Relaxed surfaces of AlNiCu (P4mm)

Miller indices refer to the conventional cell with roughly a = 2.8 Å, c = 8.7 Å. A slab's termination, or an adsorbate's site, needn't be the most stable one. Unless it was free, the lattice is the bulk crystal's, which may come from another functional.

A (001) slab (4 Al, 4 Cu and 4 Ni atoms), relaxed in r2SCAN with the first 5 atoms held:
12
Lattice="2.8641 0 0 0 2.8641 0 0 0 29.8717" pbc="T T F"
Al 0 0 11.463
Ni 1.432 1.432 12.803
Cu 0 0 14.236
Cu 1.432 1.432 15.636
Al 0 0 17.148
Cu 1.432 1.432 7.113
Al 0 0 8.568
Ni 1.432 1.432 10.023
Ni 1.432 1.432 18.58
Al 0 0 20.022
Ni 1.432 1.432 21.368
Cu 0 0 22.746

A (110) slab (12 Al, 12 Cu and 12 Ni atoms), relaxed in r2SCAN:
36
Lattice="4.0504 0 0 0 8.5661 0 0 0 24.2661" pbc="T T F"
Al 2.025 0.015 6.954
Al 2.025 2.87 6.991
Cu 2.025 5.646 7.112
Cu 0 7.115 7.075
Ni 0 1.417 7.184
Ni 0 4.182 7.196
Ni 2.025 1.39 9.1
Al 0 2.855 9.114
Ni 2.025 4.215 9.103
Cu 0 5.677 9.083
Cu 2.025 7.082 9.086
Al 0 8.561 9.092
Ni 0 1.412 11.11
Al 2.025 2.876 11.125
Ni 0 4.23 11.107
Cu 2.025 5.657 11.115
Cu 0 7.048 11.116
Al 2.025 8.564 11.127
Al 0 2.876 13.141
Cu 2.025 7.048 13.15
Al 0 8.564 13.139
Ni 2.025 1.412 13.156
Ni 2.025 4.23 13.159
Cu 0 5.657 13.151
Ni 0 1.39 15.166
Al 2.025 2.855 15.153
Ni 0 4.215 15.163
Cu 2.025 5.677 15.183
Cu 0 7.082 15.18
Al 2.025 8.561 15.174
Ni 2.025 1.417 17.082
Ni 2.025 4.182 17.07
Cu 0 5.646 17.154
Cu 2.025 7.115 17.191
Al 0 0.015 17.312
Al 0 2.87 17.275

A (103) slab (12 Al, 12 Cu and 12 Ni atoms), relaxed in r2SCAN with the first 12 atoms held:
36
Lattice="2.8641 0 0 0 12.1328 0 0 0 24.3285" pbc="T T F"
Ni 1.432 8.014 11.13
Cu 0 10.039 11.134
Cu 1.432 12.042 11.114
Al 0 1.991 11.174
Ni 1.432 4.006 11.166
Al 0 6.054 11.192
Cu 1.432 10.014 13.136
Ni 1.432 1.978 13.189
Al 0 4.025 13.214
Ni 1.432 5.986 13.152
Cu 0 8.011 13.156
Al 0 12.096 13.196
Al 0 6.072 7.049
Cu 0 1.874 7.096
Cu 1.432 3.956 7.082
Al 0 10.043 7.072
Ni 1.432 8.039 7.241
Ni 1.432 11.991 7.242
Cu 1.432 1.982 9.082
Al 0 4.062 9.128
Ni 1.432 10.063 9.103
Ni 1.432 6.051 9.176
Al 0 8.093 9.178
Cu 0 12.095 9.155
Al 0 1.949 15.222
Ni 1.432 3.922 15.184
Cu 0 5.939 15.17
Cu 1.432 7.943 15.167
Al 0 10.021 15.202
Ni 1.432 12.035 15.18
Ni 1.432 1.889 17.123
Cu 1.432 5.966 17.144
Ni 1.432 10.022 17.11
Cu 0 3.924 17.178
Al 0 8.041 17.347
Al 0 12.039 17.287

A (102) slab (10 Al, 10 Cu and 10 Ni atoms), relaxed in r2SCAN with the first 12 atoms held:
30
Lattice="2.8641 0 0 0 10.3048 0 0 0 25.65" pbc="T T F"
Al 0 5.529 10.676
Cu 1.432 3.476 11.026
Cu 0 1.516 11.438
Ni 1.432 9.834 11.832
Al 0 7.924 12.277
Ni 1.432 5.91 12.654
Al 0 3.937 13.057
Cu 1.432 1.884 13.406
Cu 0 10.228 13.818
Ni 1.432 8.242 14.212
Al 0 6.332 14.658
Ni 1.432 4.318 15.035
Ni 1.432 2.597 7.312
Al 0 0.698 7.468
Ni 1.432 9.092 8.021
Al 0 7.139 8.207
Cu 1.432 5.088 8.553
Cu 0 3.164 9.116
Ni 1.432 1.146 9.452
Al 0 9.517 9.911
Ni 1.432 7.485 10.289
Al 0 2.326 15.421
Cu 1.432 0.277 15.813
Cu 0 8.596 16.184
Ni 1.432 6.586 16.58
Al 0 4.692 17.122
Ni 1.432 2.705 17.293
Al 0 0.847 17.934
Cu 1.432 9.109 18.099
Cu 0 7.14 18.409

A (111) slab (12 Al, 12 Cu and 12 Ni atoms), relaxed in r2SCAN with the first 14 atoms held:
36
Lattice="4.0504 0 0 2.0252 8.8022 0 0 0 25.6431" pbc="T T F"
Cu 2.025 4.104 10.69
Cu 4.05 5.467 11.012
Al 2.025 6.939 11.36
Ni 4.05 8.317 11.686
Al 4.05 0.94 12.023
Ni 2.025 2.244 12.331
Cu 4.05 3.638 12.66
Cu 2.025 5.001 12.983
Al 4.05 6.473 13.331
Ni 2.025 7.851 13.657
Al 2.025 0.474 13.993
Ni 4.05 1.778 14.302
Cu 2.025 3.172 14.631
Cu 4.05 4.535 14.954
Cu 4.05 6.561 7.259
Al 2.025 7.988 7.362
Ni 2.025 0.443 7.886
Al 4.05 1.891 8.008
Ni 2.025 3.111 8.493
Cu 4.05 4.511 8.688
Cu 2.025 5.889 8.859
Al 4.05 7.409 9.442
Ni 2.025 8.784 9.748
Al 2.025 1.397 10.075
Ni 4.05 2.715 10.366
Al 2.025 5.986 15.29
Ni 4.05 7.365 15.605
Al 2.025 8.769 15.903
Ni 2.025 1.31 16.224
Cu 4.05 2.772 16.74
Cu 2.025 4.156 16.97
Al 4.05 5.526 17.37
Ni 2.025 6.919 17.471
Al 4.05 8.262 17.991
Ni 4.05 0.731 18.054
Cu 2.025 2.131 18.396
